Relaxed point defects in ZrRuSb (F-43m)

Each is one defect in a periodic cell, named by the atoms that it adds and removes. Nearby atoms may have rearranged, and its site needn't be the most stable one. Unless it was free, the lattice is the bulk crystal's, which may come from another functional.

One Ru vacancy (Ru15Sb16Zr16), relaxed in r2SCAN:
47
Lattice="-6.314 6.314 -6.314 6.314 6.314 -6.314 6.314 -6.314 -6.314" pbc="T T T"
Sb 3.164 3.164 -15.774
Sb 6.294 6.294 -15.765
Ru 4.717 1.606 -14.189
Ru 1.606 4.717 -14.189
Zr 0.072 0.072 -12.556
Zr 3.085 3.085 -12.556
Sb 6.303 3.164 -12.635
Zr 9.462 3.157 -12.628
Sb 3.164 6.303 -12.635
Zr 3.157 9.462 -12.628
Ru 4.717 4.717 -11.077
Ru 4.717 -1.56 -11.023
Ru 7.893 1.579 -11.05
Ru -1.56 4.717 -11.023
Ru 1.579 7.893 -11.05
Sb 3.164 -3.146 -9.464
Sb 6.303 -0.007 -9.464
Zr 9.462 0 -9.471
Zr 3.085 0.072 -9.543
Zr 0.072 3.085 -9.543
Sb -3.146 3.164 -9.464
Sb 3.177 3.177 -9.451
Zr 6.323 3.157 -9.471
Sb -0.007 6.303 -9.464
Zr 3.157 6.323 -9.471
Sb 6.307 6.307 -9.46
Zr 0 9.462 -9.471
Ru 1.606 -1.56 -7.911
Ru -1.56 1.606 -7.911
Ru 4.717 1.552 -7.911
Ru 1.552 4.717 -7.911
Ru 7.866 4.754 -7.874
Ru 4.754 7.866 -7.874
Sb 6.294 -3.137 -6.334
Zr 0 0 -6.305
Sb 3.164 -0.007 -6.325
Zr 6.314 0.009 -6.314
Sb -0.007 3.164 -6.325
Zr 3.157 3.157 -6.305
Sb 6.307 3.168 -6.321
Sb -3.137 6.294 -6.334
Zr 0.009 6.314 -6.314
Sb 3.168 6.307 -6.321
Ru 4.754 4.754 -4.763
Ru 1.579 1.579 -4.736
Zr 3.157 0 -3.166
Zr 0 3.157 -3.166
